Relaxed structures from a DFT study of interstitial Ag near the interface of amorphous HfO2 on amorphous In3GaZn2O8

They can include metastable forms and reference structures, such as a clean host or a free molecule. Learned potentials proposed many of the starting structures, and made any amorphous part.

A periodic cell (AgGa10Hf40In30O160Zn20, charge +1), relaxed in r2SCAN:
261
Lattice="11 0 0 0 11 0 0 0 26.6804" pbc="T T T"
In 1.687 9.322 0.242
O 4.379 5.769 0.285
O 4.955 0.144 0.534
Ag 7.053 7.001 0.521
Ga 0.801 4.098 0.729
O 3.374 8.242 0.683
O 10.473 5.469 0.895
In 9.62 1.839 0.966
Zn 4.944 1.966 1.115
O 0.304 7.839 1.148
O 7.115 4.938 1.387
O 7.521 9.682 1.464
In 9.742 9.402 1.804
In 4.685 9.559 1.84
O 0.53 2.674 1.932
O 1.937 5.077 1.93
O 0.749 10.25 1.911
In 3.656 6.517 2.057
Zn 7.211 0.459 2.239
In 1.79 1.026 2.244
In 8.874 5.237 2.402
Ga 0.715 6.46 2.392
O 8.828 7.452 2.36
O 9.244 0.403 2.492
O 3.506 2.218 2.471
Zn 5.931 4.08 2.566
O 6.284 2.195 2.654
Zn 7.08 8.268 2.744
O 9.106 3.161 2.816
O 5.207 7.732 2.901
O 3.117 10.467 3.001
Zn 2.988 3.87 3.322
O 2.101 7.345 3.251
O 4.59 5.059 3.459
O 5.819 10.607 3.479
O 10.594 5.761 3.685
Zn 4.372 0.908 3.807
In 1.582 9.241 3.772
Zn 7.728 2.429 4.027
In 10.962 3.47 4.027
O 10.38 9.15 3.964
O 0.7 1.311 4.247
O 7.874 5.614 4.296
In 9.94 0.159 4.539
In 9.298 7.359 4.593
In 5.651 6.551 4.746
O 7.247 8.155 4.726
O 1.86 3.908 4.85
O 7.988 0.69 4.979
In 6.604 9.984 5.372
O 3.53 1.309 5.458
O 7.023 3.098 5.733
O 9.761 3.647 5.688
O 3.771 6.886 5.731
O 1.852 9.253 5.822
Ga 8.059 4.654 5.904
In 1.564 1.233 6.225
In 2.574 5.232 6.294
O 6.287 5.531 6.408
O 4.74 9.68 6.371
O 10.69 0.084 6.515
O 9.837 7.933 6.513
Ga 3.343 8.448 6.601
Ga 4.24 0.396 6.91
Zn 5.474 3.562 6.925
In 7.623 1.426 7.021
Zn 0.263 9.18 6.954
O 7.475 10.337 7.222
O 5.555 1.542 7.429
O 8.781 5.31 7.497
O 0.966 5.563 7.494
O 3.802 4.204 7.551
In 10.555 3.99 7.7
O 2.708 0.317 7.888
O 0.866 2.297 7.92
Ga 9.122 7.061 7.935
O 9.087 2.326 8.114
Zn 6.362 6.053 8.225
O 2.882 8.076 8.345
In 10.341 0.587 8.569
O 6.322 4.066 8.819
O 7.522 7.569 8.754
O 0.485 9.749 8.84
Zn 1.446 6.739 9.002
In 7.017 9.676 9.117
O 10.39 7.037 9.278
Zn 5.407 1.3 9.447
Zn 2.127 1.966 9.365
In 2.618 9.817 9.523
In 4.31 4.457 9.609
O 4.952 10.372 9.599
O 7.282 1.189 9.691
O 9.053 10.035 9.733
In 8.012 3.364 9.771
O 10.044 4.25 9.816
O 3.984 2.436 9.897
O 5.277 6.417 9.852
O 2.639 5.659 10.241
Ga 10.498 8.803 10.258
O 10.441 1.212 10.52
O 2.3 0.468 10.734
O 1.312 8.021 10.713
Ga 9.796 5.92 10.784
In 7.008 7.071 11.036
In 3.75 7.224 11.075
In 8.538 0.566 11.245
O 1.656 2.977 11.195
O 8.001 5.262 11.168
O 6.63 9.097 11.179
O 9.16 7.668 11.341
In 10.607 3.043 11.598
O 3.518 9.168 11.616
Ga 5.133 10.131 11.574
O 8.492 2.689 11.771
Zn 0.765 0.391 11.857
In 3.557 1.928 11.939
O 4.062 4.09 12.073
In 2.029 4.808 12.114
O 10.802 9.705 12.081
O 5.431 0.899 12.221
O 10.867 5.255 12.183
O 5.372 6.787 12.54
In 1.347 8.363 12.79
Zn 8.06 4.219 12.902
O 8.067 10.702 13.035
In 9.135 8.807 13.111
O 10.815 1.52 13.152
Ga 4.986 5.12 13.25
O 2.571 6.601 13.206
O 2.604 0.994 13.563
O 5.209 9.864 13.671
O 6.401 4.114 13.783
O 10.713 7.524 13.887
O 1.23 3.939 13.958
O 7.719 7.685 14.044
Zn 5.871 8.058 13.983
Hf 6.368 0.431 14.201
Zn 3.385 10.372 14.329
O 9.204 4.609 14.41
Hf 10.983 5.608 14.377
Zn 9.782 0.728 14.672
Hf 1.184 2.042 14.682
O 2.24 8.781 14.687
O 4.319 5.3 14.99
O 5.205 1.942 15.076
Hf 3.148 6.992 15.336
O 8.084 0.446 15.386
O 0.487 10.956 15.37
Zn 8.29 6.711 15.549
O 10.436 2.433 15.663
O 4.902 7.986 15.669
Hf 5.823 3.906 15.752
O 1.498 5.922 15.836
O 2.478 2.388 16.209
O 5.865 10.773 16.166
O 10.006 5.966 16.258
O 3.124 10.729 16.284
O 7.488 2.814 16.364
Hf 9.259 3.873 16.42
O 6.952 5.459 16.376
Hf 1.37 9.745 16.643
Hf 4.35 1.214 16.826
O 7.654 7.958 17.025
Hf 5.829 8.95 17.187
Hf 7.798 0.93 17.305
O 4.669 3.429 17.34
O 2.531 7.834 17.293
O 10.819 8.302 17.353
O 0.15 4.12 17.582
Hf 0.655 6.433 17.643
O 9.497 10.692 17.635
Hf 2.032 3.324 17.889
O 9.254 2.085 18.231
O 8.63 4.649 18.213
O 5.95 1.285 18.293
Hf 7.079 6.026 18.338
Hf 9.053 8.818 18.303
O 5.323 7.394 18.412
O 4.512 9.91 18.52
O 7.245 10.042 18.515
O 1.304 10.67 18.461
O 3.373 1.892 18.656
O 2.207 5.187 18.701
O 0.906 2.139 19.104
Hf 10.498 0.567 19.204
Hf 3.6 8.153 19.307
Hf 5.246 3.001 19.41
Hf 10.066 3.675 19.411
O 5.998 4.825 19.371
O 10.695 5.869 19.49
O 8.366 7.193 19.464
O 1.484 7.714 19.711
O 10.018 9.488 19.976
Hf 5.934 10.722 20.031
Hf 2.518 0.674 20.059
O 6.842 2.413 20.468
Hf 1.55 5.768 20.602
O 3.639 6.602 20.625
O 4.531 1.052 20.704
O 9.835 1.94 20.683
O 8.74 4.502 20.73
O 2.742 9.703 20.695
O 5.136 9.068 20.915
O 0.653 0.183 20.988
O 0.504 3.988 21.025
O 4.292 3.689 21.115
Hf 9.323 6.348 21.1
Hf 0.716 9.078 21.143
O 7.366 10.685 21.397
O 2.312 1.92 21.696
Hf 7.511 3.447 21.948
O 0.129 6.972 21.865
Hf 0.328 2.132 22.056
Hf 4.44 5.493 22.148
O 8.037 7.605 22.059
O 6.45 5.184 22.375
O 2.307 5.61 22.494
Hf 3.92 9.157 22.546
Hf 4.155 2.156 22.627
Hf 8.213 9.508 22.647
O 1.968 8.576 22.773
O 10.224 9.391 22.774
O 4.222 0.052 23.087
O 8.917 5.376 23.077
O 6.213 2.34 23.224
O 8.942 2.574 23.222
O 4.782 7.365 23.257
O 4.089 4.082 23.609
O 0.613 0.65 23.717
Hf 1.406 6.865 23.727
O 0.465 3.215 23.803
Hf 7.322 6.56 23.761
O 7.308 8.611 24.279
O 8.628 10.88 24.269
O 3.216 1.855 24.53
Hf 9.766 4.154 24.483
Hf 7.544 1.679 24.626
Hf 10.532 10.234 24.658
O 0.021 5.863 24.826
O 3.693 9.214 24.79
O 6.152 0.183 24.927
O 5.85 5.857 25.013
O 2.821 6.306 25.027
Hf 4.123 0.126 25.232
O 0.615 8.465 25.201
Hf 1.191 1.851 25.284
O 8.041 3.502 25.384
O 8.519 6.315 25.47
Hf 4.484 7.42 25.51
Hf 3.789 4.347 25.557
Hf 7.34 9.907 26.043
O 10.802 0.548 26.192
O 10.582 3.134 26.201
Hf 10.203 7.092 26.203
O 9.331 9.074 26.239
O 5.199 3.137 26.319
O 2.132 3.519 26.262
Zn 6.659 4.474 26.254
O 2.343 0.288 26.385
O 5.809 8.648 26.514
O 7.919 0.984 26.644

A periodic cell (AgGa10Hf40In30O160Zn20, charge +2, net moment 1 μB), relaxed in r2SCAN:
261
Lattice="11 0 0 0 11 0 0 0 26.6804" pbc="T T T"
In 1.681 9.313 0.233
O 4.469 5.839 0.352
O 5.074 0.07 0.509
Ga 0.83 4.1 0.728
Ag 6.649 6.729 0.663
O 3.381 8.262 0.703
In 9.623 1.836 0.942
O 10.513 5.439 0.922
Zn 5.035 1.9 1.118
O 0.273 7.863 1.17
O 7.118 4.824 1.347
O 7.514 9.708 1.494
O 8.669 7.292 1.714
In 9.735 9.444 1.738
O 0.586 2.662 1.928
O 1.959 5.106 1.926
In 4.713 9.552 1.877
O 0.745 10.256 1.912
In 1.876 1.01 2.054
In 3.63 6.551 2.108
Zn 7.238 0.442 2.337
In 8.897 5.224 2.388
Ga 0.713 6.481 2.387
O 9.262 0.421 2.487
O 3.574 2.205 2.455
O 6.369 2.202 2.621
Zn 5.904 4.04 2.589
Zn 7.198 8.236 2.704
O 9.143 3.166 2.792
O 5.276 7.716 2.887
O 3.121 10.466 2.969
Zn 2.996 3.849 3.288
O 2.083 7.378 3.267
O 4.599 5.063 3.455
O 5.794 10.625 3.511
O 10.533 5.897 3.672
In 1.541 9.283 3.733
Zn 4.31 0.878 3.847
O 10.265 9.077 3.87
Zn 7.779 2.449 4.036
In 10.991 3.356 4.016
O 0.701 1.252 4.255
O 7.876 5.65 4.253
In 9.935 0.111 4.538
O 7.345 8.183 4.644
In 5.661 6.561 4.734
In 9.342 7.327 4.731
O 1.848 3.964 4.785
O 7.992 0.692 4.964
In 6.613 9.973 5.365
O 3.513 1.319 5.493
O 9.758 3.654 5.638
O 7.021 3.117 5.719
O 3.768 6.903 5.689
O 1.828 9.3 5.78
Ga 8.06 4.668 5.884
In 1.548 1.139 6.24
In 2.572 5.24 6.269
O 4.736 9.68 6.343
O 6.328 5.582 6.394
O 10.654 0.044 6.523
O 9.854 7.977 6.593
Ga 3.323 8.465 6.558
Ga 4.248 0.391 6.929
Zn 5.481 3.561 6.93
In 7.619 1.422 7.015
Zn 0.313 9.18 7.018
O 7.463 10.329 7.214
O 5.559 1.549 7.428
O 8.828 5.331 7.444
O 3.828 4.256 7.531
O 0.967 5.549 7.477
In 10.561 3.974 7.685
O 2.713 0.274 7.896
O 0.861 2.266 7.91
Ga 9.128 7.057 7.984
O 9.084 2.333 8.092
Zn 6.33 6.067 8.229
O 2.819 8.088 8.284
In 10.318 0.583 8.579
O 6.326 4.083 8.805
O 7.517 7.558 8.766
O 0.487 9.767 8.878
Zn 1.449 6.723 8.998
In 7.015 9.668 9.12
O 10.408 7.029 9.305
Zn 2.112 1.95 9.371
Zn 5.409 1.301 9.459
In 2.624 9.792 9.548
In 4.3 4.461 9.608
O 4.964 10.37 9.592
O 7.287 1.2 9.68
O 9.044 10.031 9.735
In 8.008 3.367 9.771
O 10.034 4.249 9.807
O 3.976 2.437 9.883
O 5.259 6.424 9.862
O 2.627 5.655 10.245
Ga 10.5 8.805 10.28
O 10.429 1.207 10.527
O 2.302 0.463 10.74
O 1.329 8.03 10.724
Ga 9.791 5.912 10.8
In 6.998 7.066 11.048
In 3.737 7.201 11.131
O 1.647 2.969 11.194
O 7.994 5.258 11.174
O 6.638 9.095 11.187
In 8.523 0.566 11.252
O 9.156 7.665 11.349
In 10.597 3.037 11.599
O 3.533 9.167 11.611
Ga 5.141 10.127 11.579
O 8.482 2.688 11.772
Zn 0.761 0.389 11.862
In 3.552 1.921 11.937
O 4.056 4.087 12.072
In 2.019 4.796 12.121
O 10.794 9.701 12.091
O 5.431 0.897 12.218
O 10.858 5.241 12.193
O 5.378 6.776 12.559
In 1.332 8.356 12.807
Zn 8.05 4.211 12.911
O 8.06 10.704 13.043
In 9.122 8.805 13.12
O 10.811 1.519 13.158
O 2.581 6.602 13.199
Ga 4.981 5.106 13.259
O 2.6 0.993 13.57
O 5.202 9.863 13.682
O 6.392 4.096 13.792
O 10.702 7.511 13.893
O 1.229 3.941 13.969
Zn 5.865 8.057 14.001
O 7.713 7.688 14.064
Hf 6.36 0.43 14.212
Zn 3.376 10.369 14.338
O 9.187 4.607 14.422
Hf 10.967 5.596 14.392
Zn 9.773 0.734 14.677
Hf 1.18 2.041 14.689
O 2.23 8.773 14.7
O 4.309 5.294 14.996
O 5.191 1.935 15.087
Hf 3.142 6.984 15.348
O 8.076 0.443 15.394
O 0.478 10.956 15.382
Zn 8.278 6.705 15.562
O 10.431 2.44 15.666
O 4.889 7.983 15.684
Hf 5.812 3.9 15.761
O 1.487 5.923 15.849
O 2.467 2.383 16.224
O 5.859 10.771 16.184
O 9.992 5.957 16.274
O 3.116 10.72 16.296
O 7.473 2.806 16.376
Hf 9.243 3.865 16.434
O 6.942 5.451 16.389
Hf 1.357 9.742 16.648
Hf 4.336 1.212 16.835
O 7.635 7.948 17.044
Hf 5.814 8.947 17.204
Hf 7.783 0.921 17.312
O 2.524 7.825 17.318
O 4.66 3.426 17.352
O 10.809 8.294 17.368
O 0.136 4.119 17.601
O 9.48 10.682 17.646
Hf 0.639 6.423 17.66
Hf 2.018 3.322 17.904
O 9.246 2.081 18.229
O 8.613 4.641 18.232
O 5.935 1.281 18.31
Hf 9.041 8.808 18.315
Hf 7.061 6.02 18.351
O 5.301 7.386 18.427
O 4.492 9.9 18.546
O 7.23 10.035 18.532
O 1.294 10.661 18.473
O 3.361 1.892 18.671
O 2.188 5.183 18.731
O 0.897 2.132 19.117
Hf 10.485 0.56 19.206
Hf 3.572 8.139 19.302
Hf 5.228 3.001 19.416
Hf 10.048 3.669 19.421
O 5.981 4.824 19.392
O 10.677 5.865 19.516
O 8.346 7.187 19.482
O 1.459 7.707 19.741
O 10.001 9.478 19.993
Hf 5.923 10.721 20.042
Hf 2.501 0.665 20.061
O 6.821 2.417 20.485
Hf 1.525 5.764 20.633
O 4.515 1.049 20.72
O 9.821 1.929 20.679
O 3.615 6.603 20.65
O 2.725 9.692 20.719
O 8.731 4.498 20.753
O 5.13 9.071 20.947
O 0.637 0.176 20.997
O 0.487 3.978 21.046
O 4.268 3.691 21.13
Hf 9.3 6.346 21.114
Hf 0.695 9.072 21.164
O 7.356 10.694 21.408
O 2.296 1.91 21.704
O 0.102 6.958 21.905
Hf 7.481 3.463 21.955
Hf 0.305 2.122 22.053
O 8.01 7.593 22.082
Hf 4.407 5.486 22.157
O 6.414 5.199 22.388
O 2.281 5.632 22.544
Hf 3.892 9.167 22.537
Hf 4.134 2.146 22.621
Hf 8.191 9.499 22.648
O 1.939 8.573 22.816
O 10.208 9.374 22.785
O 4.21 0.046 23.106
O 8.877 5.375 23.111
O 6.2 2.353 23.244
O 8.945 2.573 23.194
O 4.728 7.381 23.297
O 4.05 4.067 23.627
O 0.606 0.652 23.727
O 0.47 3.222 23.805
Hf 7.286 6.565 23.784
Hf 1.34 6.871 23.773
O 7.264 8.625 24.286
O 8.625 10.87 24.25
O 3.192 1.836 24.529
Hf 9.78 4.151 24.475
Hf 7.568 1.648 24.586
Hf 10.523 10.222 24.655
O 6.148 0.173 24.898
O 10.931 5.898 24.885
O 3.666 9.251 24.852
O 5.774 5.806 25.005
O 2.783 6.307 25.108
Hf 4.135 0.157 25.243
O 0.58 8.47 25.243
Hf 1.19 1.866 25.275
O 8.095 3.444 25.394
O 8.389 6.319 25.529
Hf 4.428 7.451 25.477
Hf 3.813 4.377 25.557
Hf 7.31 9.918 26.062
O 10.845 0.528 26.203
O 10.605 3.124 26.202
Zn 6.674 4.371 26.163
O 9.294 9.123 26.226
O 5.17 3.123 26.339
O 2.157 3.535 26.255
Hf 10.054 7.091 26.306
O 2.399 0.353 26.519
O 7.94 0.964 26.603
O 5.876 8.509 26.569

A periodic cell (AgGa10Hf40In30O160Zn20, charge +2, net moment 1 μB), relaxed in r2SCAN:
261
Lattice="11 0 0 0 11 0 0 0 26.6804" pbc="T T T"
In 1.612 9.325 0.205
O 4.428 5.811 0.344
O 5.011 0.089 0.514
Ga 0.78 4.106 0.733
Ag 6.62 6.723 0.682
O 3.318 8.262 0.663
In 9.577 1.825 0.915
O 10.477 5.451 0.919
Zn 4.993 1.917 1.124
O 0.222 7.875 1.153
O 7.086 4.813 1.351
O 7.495 9.714 1.472
O 8.616 7.296 1.718
In 9.688 9.453 1.709
O 0.536 2.663 1.924
O 1.915 5.105 1.936
In 4.658 9.542 1.851
O 0.699 10.266 1.895
In 1.827 1.018 2.073
In 3.589 6.549 2.087
Zn 7.193 0.444 2.31
In 8.863 5.229 2.384
Ga 0.67 6.491 2.373
O 9.22 0.431 2.477
O 3.528 2.211 2.453
O 6.322 2.199 2.629
Zn 5.868 4.043 2.593
Zn 7.146 8.265 2.698
O 9.104 3.171 2.792
O 5.228 7.716 2.881
O 3.08 10.468 2.958
O 2.045 7.388 3.244
Zn 2.958 3.856 3.29
O 4.561 5.066 3.455
O 5.763 10.613 3.492
O 10.499 5.907 3.666
In 1.499 9.287 3.721
Zn 4.285 0.873 3.83
O 10.229 9.085 3.854
Zn 7.744 2.447 4.029
In 10.956 3.363 4.007
O 0.675 1.251 4.241
O 7.845 5.655 4.254
In 9.903 0.116 4.523
O 7.307 8.188 4.637
In 5.63 6.562 4.726
In 9.303 7.339 4.716
O 1.815 3.952 4.795
O 7.962 0.694 4.963
In 6.583 9.981 5.356
O 3.49 1.318 5.478
O 9.74 3.664 5.639
O 7.004 3.12 5.72
O 3.736 6.902 5.682
O 1.802 9.305 5.769
Ga 8.041 4.674 5.882
In 1.526 1.146 6.228
In 2.552 5.235 6.268
O 4.71 9.683 6.335
O 6.303 5.587 6.393
O 10.631 0.052 6.511
Ga 3.296 8.468 6.545
O 9.834 7.976 6.581
Ga 4.226 0.397 6.916
Zn 5.465 3.567 6.924
In 7.602 1.424 7.014
Zn 0.287 9.187 7.006
O 7.436 10.33 7.21
O 5.538 1.55 7.42
O 3.81 4.253 7.532
O 8.805 5.33 7.45
O 0.955 5.551 7.484
In 10.547 3.977 7.679
O 2.697 0.284 7.894
O 0.848 2.267 7.909
Ga 9.121 7.058 7.979
O 9.072 2.336 8.089
Zn 6.329 6.069 8.229
O 2.809 8.093 8.276
In 10.31 0.59 8.571
O 6.316 4.085 8.802
O 7.513 7.559 8.769
O 0.476 9.773 8.868
Zn 1.448 6.73 8.998
In 7.003 9.665 9.115
O 10.402 7.035 9.3
Zn 5.394 1.295 9.446
Zn 2.114 1.946 9.362
In 2.616 9.792 9.543
In 4.296 4.463 9.605
O 4.948 10.367 9.599
O 7.273 1.208 9.673
O 9.035 10.034 9.73
In 8.001 3.373 9.767
O 10.031 4.251 9.804
O 3.973 2.439 9.886
O 5.263 6.423 9.873
O 2.631 5.666 10.248
Ga 10.495 8.81 10.275
O 10.422 1.208 10.523
O 2.303 0.462 10.744
O 1.325 8.044 10.718
Ga 9.794 5.917 10.796
In 7.003 7.071 11.053
In 3.751 7.204 11.142
In 8.509 0.569 11.239
O 1.652 2.969 11.196
O 7.999 5.262 11.174
O 6.631 9.097 11.181
O 9.158 7.669 11.351
In 10.6 3.04 11.589
O 3.526 9.166 11.629
Ga 5.137 10.125 11.586
Zn 0.754 0.394 11.848
O 8.486 2.689 11.768
In 3.56 1.917 11.938
O 4.066 4.089 12.073
In 2.03 4.798 12.116
O 10.797 9.709 12.092
O 5.437 0.89 12.228
O 10.87 5.247 12.185
O 5.393 6.786 12.578
In 1.353 8.378 12.802
Zn 8.067 4.214 12.907
O 8.056 10.702 13.028
In 9.131 8.81 13.12
O 10.838 1.529 13.16
O 2.597 6.613 13.196
Ga 4.999 5.106 13.254
O 2.638 1.003 13.598
O 5.215 9.857 13.694
O 6.411 4.102 13.793
O 10.721 7.524 13.885
O 1.252 3.954 13.97
Zn 5.874 8.053 14.049
O 7.726 7.7 14.076
Hf 6.383 0.411 14.216
O 9.212 4.607 14.41
Hf 10.986 5.609 14.377
Zn 3.401 10.374 14.375
Zn 9.807 0.743 14.676
Hf 1.207 2.055 14.689
O 2.246 8.784 14.71
O 4.337 5.299 14.997
O 5.222 1.935 15.086
Hf 3.173 6.988 15.333
O 8.117 0.401 15.387
O 0.53 10.985 15.389
Zn 8.292 6.721 15.573
O 10.45 2.439 15.672
O 4.9 8.003 15.733
Hf 5.843 3.9 15.758
O 1.507 5.941 15.833
O 2.497 2.376 16.234
O 5.883 10.761 16.2
O 7.508 2.792 16.349
O 10.008 5.957 16.263
Hf 9.261 3.87 16.42
O 6.984 5.435 16.392
O 3.175 10.686 16.36
Hf 1.365 9.746 16.652
Hf 4.371 1.222 16.825
O 7.653 7.942 17.067
Hf 7.843 0.908 17.297
O 2.539 7.814 17.314
O 10.842 8.277 17.334
Hf 5.857 8.963 17.285
O 4.686 3.441 17.365
O 0.167 4.123 17.589
Hf 0.632 6.389 17.642
O 9.566 10.674 17.635
Hf 2.039 3.302 17.918
O 8.654 4.633 18.224
O 5.977 1.298 18.286
O 9.254 2.057 18.265
Hf 9.093 8.808 18.311
Hf 7.091 6.003 18.362
O 5.314 7.314 18.411
O 7.298 10.069 18.52
O 1.391 10.614 18.499
O 3.398 1.867 18.679
O 2.215 5.191 18.719
O 4.63 9.802 18.767
O 0.905 2.102 19.071
Hf 10.529 0.523 19.248
Hf 3.516 8.068 19.183
Hf 5.227 2.985 19.411
Hf 10.086 3.654 19.419
O 6.1 4.749 19.45
O 10.691 5.859 19.516
O 8.362 7.181 19.482
O 1.468 7.708 19.76
O 10.132 9.417 19.928
Hf 2.619 0.571 20.069
Hf 6.234 10.983 20.15
O 6.813 2.243 20.485
Hf 1.538 5.76 20.625
O 3.689 6.647 20.621
O 9.907 1.927 20.695
O 4.567 1.06 20.756
O 8.752 4.466 20.754
O 2.958 9.597 20.761
O 0.748 0.117 21
O 0.541 3.977 21.017
O 4.292 3.711 21.114
Hf 9.304 6.341 21.133
O 7.957 10.868 21.096
Hf 0.717 9.04 21.215
O 2.33 1.92 21.637
O 5.819 9.568 21.66
Hf 7.462 3.436 21.911
O 0.115 6.949 21.908
Hf 0.377 2.111 22.043
Hf 4.426 5.519 22.147
O 7.997 7.593 22.071
O 6.428 5.174 22.396
O 2.307 5.653 22.515
Hf 7.935 9.545 22.529
Hf 4.105 2.195 22.637
Hf 4.005 9.232 22.605
O 10.082 9.354 22.726
O 1.97 8.583 22.849
O 8.899 5.405 23.089
O 4.029 0.141 23.154
O 6.166 2.33 23.204
O 8.857 2.612 23.193
O 4.748 7.359 23.278
O 4.055 4.103 23.613
O 0.573 0.644 23.701
O 0.417 3.217 23.788
Hf 7.281 6.573 23.78
Hf 1.348 6.879 23.765
O 8.51 10.864 24.172
O 7.17 8.592 24.317
Hf 9.733 4.171 24.474
Hf 7.516 1.657 24.589
O 3.157 1.944 24.577
Hf 10.42 10.199 24.553
O 3.749 9.264 24.813
O 6.079 0.185 24.885
O 10.94 5.892 24.883
O 5.779 5.82 25.02
O 2.784 6.304 25.089
O 0.53 8.477 25.207
Hf 4.073 0.211 25.258
Hf 1.117 1.861 25.276
O 8.067 3.44 25.415
Hf 3.76 4.339 25.548
O 8.395 6.268 25.508
Hf 4.433 7.434 25.471
Hf 7.252 9.9 26.031
O 10.759 0.516 26.147
O 10.564 3.124 26.197
Zn 6.642 4.379 26.163
O 9.238 9.113 26.177
O 5.149 3.112 26.323
O 2.095 3.543 26.264
Hf 10.035 7.095 26.271
O 2.329 0.353 26.491
O 7.89 0.948 26.583
O 5.823 8.51 26.632
